Relaxed structures: F-43m BP(110) on Fm-3m BaSe(100)

6 cells of BP(110) on 4 of BaSe(100), with [1-10] along [001]; the film is strained by +3.2% and −2.7% in the plane and +0.5% along its normal. The learned potential PET-MAD placed the film on the substrate, for up to three pairs of terminations. DFT then relaxed up to 6 Å on each side of the interface, with the rest of the substrate held and the rest of the film rigid, and the same atoms of each slab alone.

The interface (84 B, 24 Ba, 84 P and 24 Se atoms), relaxed in r2SCAN+rVV10:
216
Lattice="4.6734 4.6734 0 -9.3468 9.3468 0 0 0 53.76" pbc="T T F"
Se 0.002 0.005 6.576
Ba -2.334 2.341 6.599
Ba 2.339 2.34 6.599
Se -4.672 4.679 6.576
Se 0.002 4.679 6.576
Ba -7.008 7.014 6.599
Ba -2.334 7.014 6.599
Se -4.672 9.352 6.576
Ba 0.003 0.005 9.828
Se -2.335 2.343 9.834
Se 2.338 2.343 9.834
Ba -4.67 4.679 9.828
Ba 0.003 4.679 9.828
Se -7.008 7.017 9.834
Se -2.335 7.017 9.834
Ba -4.67 9.352 9.828
Se 0 0 13.149
Ba -2.337 2.337 13.149
Ba 2.337 2.337 13.149
Se -4.673 4.673 13.149
Se 0 4.673 13.149
Ba -7.01 7.01 13.149
Ba -2.337 7.01 13.149
Se -4.673 9.347 13.149
Ba 0 0 16.454
Se -2.337 2.337 16.454
Se 2.337 2.337 16.454
Ba -4.673 4.673 16.454
Ba 0 4.673 16.454
Se -7.01 7.01 16.454
Se -2.337 7.01 16.454
Ba -4.673 9.347 16.454
Ba -2.317 2.32 19.713
Se 0.003 4.673 19.692
Ba -7.019 7.021 19.725
Ba -2.324 7 19.745
Ba 2.332 2.344 19.807
Se -4.72 4.723 19.766
Se -9.296 9.299 19.819
Se -4.667 9.343 19.927
Se -2.343 2.349 22.826
Se -2.306 6.985 22.896
Se 2.303 2.375 22.97
Ba -0.002 4.681 23.014
Ba -4.608 4.614 23.06
Ba -0.054 0.059 23.254
Ba -4.645 9.324 23.315
Se -6.949 6.955 23.963
P -0.798 3.161 25.997
P 1.52 5.479 25.997
P -3.91 6.276 25.993
B -7.444 7.451 26.026
P -1.595 8.591 25.993
P -7.109 9.418 25.996
P -4.737 11.79 25.996
B -1.329 1.336 26.438
B -2.079 6.76 26.407
B -5.296 9.977 26.413
B 1.023 3.658 26.455
B -4.464 4.472 26.468
P -6.631 6.638 27.623
P -3.479 3.486 27.737
B -1.549 3.894 27.738
P -1.135 5.816 27.74
B 0.787 6.231 27.738
B -4.702 7.031 27.702
P -4.29 8.971 27.696
B -2.35 9.383 27.702
B -7.78 10.137 27.74
B -5.456 12.46 27.74
P -0.363 0.371 27.751
P 1.976 2.705 27.762
P -0.768 3.109 29.347
B -4.294 4.302 29.348
P 1.572 5.449 29.347
P -3.9 6.244 29.317
B -1.956 6.637 29.345
B -7.392 7.4 29.294
P -1.563 8.581 29.317
P -6.998 9.338 29.334
P -4.657 11.679 29.334
B -1.166 1.173 29.372
B 1.168 3.513 29.367
B -5.064 9.745 29.353
P -3.499 3.507 30.949
P -1.161 5.842 30.948
P -6.612 6.62 30.927
B -4.671 7.013 30.945
P -4.27 8.951 30.949
B -2.332 9.352 30.946
P -0.372 0.379 30.96
P 1.965 2.716 30.957
B -1.558 3.901 30.951
B 0.78 6.239 30.951
B -7.781 10.122 30.951
B -5.441 12.462 30.95
B -1.165 1.173 32.557
P -0.768 3.112 32.556
B 1.172 3.509 32.557
B -4.281 4.288 32.557
P 1.569 5.449 32.556
P -3.883 6.228 32.556
B -1.944 6.625 32.557
B -7.396 7.404 32.557
P -1.546 8.564 32.556
P -6.999 9.343 32.556
B -5.059 9.741 32.557
P -4.662 11.68 32.556
P -0.378 0.386 34.165
P 1.959 2.723 34.165
P -3.494 3.502 34.165
B -1.555 3.899 34.166
P -1.157 5.838 34.165
B 0.782 6.235 34.166
P -6.609 6.617 34.165
B -4.67 7.014 34.166
P -4.273 8.954 34.165
B -2.333 9.351 34.166
B -7.786 10.13 34.166
B -5.449 12.467 34.166
B -1.165 1.173 35.774
P -0.768 3.112 35.773
B 1.172 3.509 35.774
B -4.281 4.288 35.774
P 1.569 5.449 35.773
P -3.883 6.228 35.773
B -1.944 6.625 35.774
B -7.396 7.404 35.774
P -1.546 8.564 35.773
P -6.999 9.343 35.773
B -5.059 9.741 35.774
P -4.662 11.68 35.773
P -0.378 0.386 37.382
P 1.959 2.723 37.382
P -3.494 3.502 37.382
B -1.555 3.899 37.383
P -1.157 5.838 37.382
B 0.782 6.235 37.383
P -6.609 6.617 37.382
B -4.67 7.014 37.383
P -4.273 8.954 37.382
B -2.333 9.351 37.383
B -7.786 10.13 37.383
B -5.449 12.467 37.383
B -1.165 1.173 38.991
P -0.768 3.112 38.99
B 1.172 3.509 38.991
B -4.281 4.288 38.991
P 1.569 5.449 38.99
P -3.883 6.228 38.99
B -1.944 6.625 38.991
B -7.396 7.404 38.991
P -1.546 8.564 38.99
P -6.999 9.343 38.99
B -5.059 9.741 38.991
P -4.662 11.68 38.99
P -0.378 0.386 40.599
P 1.959 2.723 40.599
P -3.494 3.502 40.599
B -1.555 3.899 40.599
P -1.157 5.838 40.599
B 0.782 6.235 40.599
P -6.609 6.617 40.599
B -4.67 7.014 40.599
P -4.273 8.954 40.599
B -2.333 9.351 40.599
B -7.786 10.13 40.599
B -5.449 12.467 40.599
B -1.165 1.173 42.208
P -0.768 3.112 42.207
B 1.172 3.509 42.208
B -4.281 4.288 42.208
P 1.569 5.449 42.207
P -3.883 6.228 42.207
B -1.944 6.625 42.208
B -7.396 7.404 42.208
P -1.546 8.564 42.207
P -6.999 9.343 42.207
B -5.059 9.741 42.208
P -4.662 11.68 42.207
P -0.379 0.39 43.819
P 1.958 2.726 43.819
P -3.494 3.505 43.819
B -1.554 3.902 43.805
P -1.158 5.842 43.819
B 0.782 6.239 43.805
P -6.61 6.621 43.819
B -4.67 7.018 43.805
P -4.273 8.957 43.819
B -2.333 9.355 43.805
B -7.786 10.134 43.805
B -5.449 12.47 43.805
B -1.158 1.173 45.449
P -0.748 3.099 45.423
B 1.178 3.509 45.449
B -4.274 4.288 45.449
P 1.588 5.436 45.423
P -3.864 6.215 45.423
B -1.937 6.625 45.449
B -7.39 7.404 45.449
P -1.527 8.552 45.423
P -6.98 9.331 45.423
B -5.053 9.741 45.449
P -4.643 11.667 45.423
B -1.718 4.068 46.723
B 0.619 6.404 46.723
B -4.834 7.183 46.723
B -2.497 9.52 46.723
B -7.949 10.299 46.723
B -5.613 12.636 46.723
P -0.417 0.431 47.184
P 1.92 2.767 47.184
P -3.533 3.546 47.184
P -1.196 5.883 47.184
P -6.648 6.662 47.184
P -4.311 8.999 47.184

The strained slab of F-43m BP(110) alone (84 B and 84 P atoms), relaxed in r2SCAN+rVV10:
168
Lattice="4.6734 4.6734 0 -9.3468 9.3468 0 0 0 34.56" pbc="T T F"
P -0.834 3.181 6.663
P 1.503 5.517 6.663
P -3.951 6.295 6.661
P -1.614 8.631 6.661
P -7.066 9.41 6.664
P -4.73 11.747 6.664
B -1.353 1.363 7.136
B 0.984 3.699 7.136
B -4.469 4.477 7.136
B -2.132 6.813 7.135
B -7.584 7.591 7.136
B -5.248 9.929 7.138
P -0.377 0.385 8.43
P 1.96 2.722 8.43
P -3.492 3.501 8.43
B -1.565 3.91 8.414
P -1.155 5.837 8.429
B 0.772 6.247 8.414
P -6.608 6.614 8.43
B -4.681 7.024 8.413
P -4.271 8.951 8.431
B -2.344 9.36 8.413
B -7.796 10.141 8.415
B -5.46 12.477 8.415
P -0.779 3.124 10.031
P 1.557 5.461 10.031
P -3.895 6.24 10.03
P -1.559 8.576 10.031
P -7.011 9.354 10.032
P -4.674 11.691 10.032
B -1.177 1.185 10.053
B 1.16 3.522 10.054
B -4.293 4.301 10.053
B -1.957 6.638 10.052
B -7.408 7.415 10.053
B -5.072 9.753 10.054
B -1.562 3.906 11.648
B 0.775 6.243 11.648
B -4.678 7.021 11.648
B -2.341 9.358 11.649
B -7.794 10.138 11.649
B -5.457 12.474 11.648
P -0.387 0.394 11.652
P 1.951 2.73 11.653
P -3.502 3.51 11.652
P -1.166 5.847 11.652
P -6.618 6.625 11.653
P -4.281 8.961 11.652
B -1.176 1.181 13.258
P -0.779 3.12 13.258
B 1.16 3.518 13.258
B -4.292 4.297 13.258
P 1.558 5.457 13.258
P -3.895 6.236 13.258
B -1.955 6.633 13.258
B -7.408 7.412 13.258
P -1.558 8.573 13.258
P -7.01 9.352 13.258
B -5.071 9.749 13.258
P -4.673 11.688 13.258
P -0.39 0.394 14.866
P 1.947 2.731 14.866
P -3.505 3.51 14.866
B -1.566 3.907 14.867
P -1.168 5.847 14.866
B 0.771 6.244 14.867
P -6.621 6.626 14.866
B -4.681 7.023 14.867
P -4.284 8.962 14.866
B -2.345 9.36 14.867
B -7.797 10.138 14.867
B -5.46 12.475 14.867
B -1.176 1.181 16.475
P -0.779 3.12 16.475
B 1.16 3.518 16.475
B -4.292 4.297 16.475
P 1.558 5.457 16.475
P -3.895 6.236 16.475
B -1.955 6.633 16.475
B -7.408 7.412 16.475
P -1.558 8.573 16.475
P -7.01 9.352 16.475
B -5.071 9.749 16.475
P -4.673 11.688 16.475
P -0.39 0.394 18.083
P 1.947 2.731 18.083
P -3.505 3.51 18.083
B -1.566 3.907 18.084
P -1.168 5.847 18.083
B 0.771 6.244 18.084
P -6.621 6.626 18.083
B -4.681 7.023 18.084
P -4.284 8.962 18.083
B -2.345 9.36 18.084
B -7.797 10.138 18.084
B -5.46 12.475 18.084
B -1.176 1.181 19.692
P -0.779 3.12 19.692
B 1.16 3.518 19.692
B -4.292 4.297 19.692
P 1.558 5.457 19.692
P -3.895 6.236 19.692
B -1.955 6.633 19.692
B -7.408 7.412 19.692
P -1.558 8.573 19.692
P -7.01 9.352 19.692
B -5.071 9.749 19.692
P -4.673 11.688 19.692
P -0.39 0.394 21.3
P 1.947 2.731 21.3
P -3.505 3.51 21.3
B -1.566 3.907 21.301
P -1.168 5.847 21.3
B 0.771 6.244 21.301
P -6.621 6.626 21.3
B -4.681 7.023 21.301
P -4.284 8.962 21.3
B -2.345 9.36 21.301
B -7.797 10.138 21.301
B -5.46 12.475 21.301
B -1.176 1.181 22.909
P -0.779 3.12 22.909
B 1.16 3.518 22.909
B -4.292 4.297 22.909
P 1.558 5.457 22.909
P -3.895 6.236 22.909
B -1.955 6.633 22.909
B -7.408 7.412 22.909
P -1.558 8.573 22.909
P -7.01 9.352 22.909
B -5.071 9.749 22.909
P -4.673 11.688 22.909
P -0.39 0.398 24.521
P 1.947 2.735 24.521
P -3.506 3.514 24.521
B -1.566 3.911 24.507
P -1.169 5.85 24.521
B 0.771 6.248 24.507
P -6.621 6.629 24.521
B -4.681 7.027 24.507
P -4.285 8.966 24.521
B -2.345 9.363 24.507
B -7.797 10.142 24.507
B -5.46 12.479 24.507
B -1.17 1.181 26.15
P -0.76 3.108 26.124
B 1.167 3.518 26.15
B -4.285 4.297 26.15
P 1.577 5.444 26.124
P -3.875 6.223 26.124
B -1.949 6.633 26.15
B -7.401 7.412 26.15
P -1.539 8.56 26.124
P -6.991 9.339 26.124
B -5.064 9.749 26.15
P -4.654 11.676 26.124
B -1.729 4.076 27.425
B 0.607 6.413 27.425
B -4.845 7.192 27.425
B -2.508 9.528 27.425
B -7.961 10.307 27.425
B -5.624 12.644 27.425
P -0.428 0.439 27.886
P 1.909 2.776 27.886
P -3.544 3.555 27.886
P -1.207 5.892 27.886
P -6.66 6.67 27.886
P -4.323 9.007 27.886
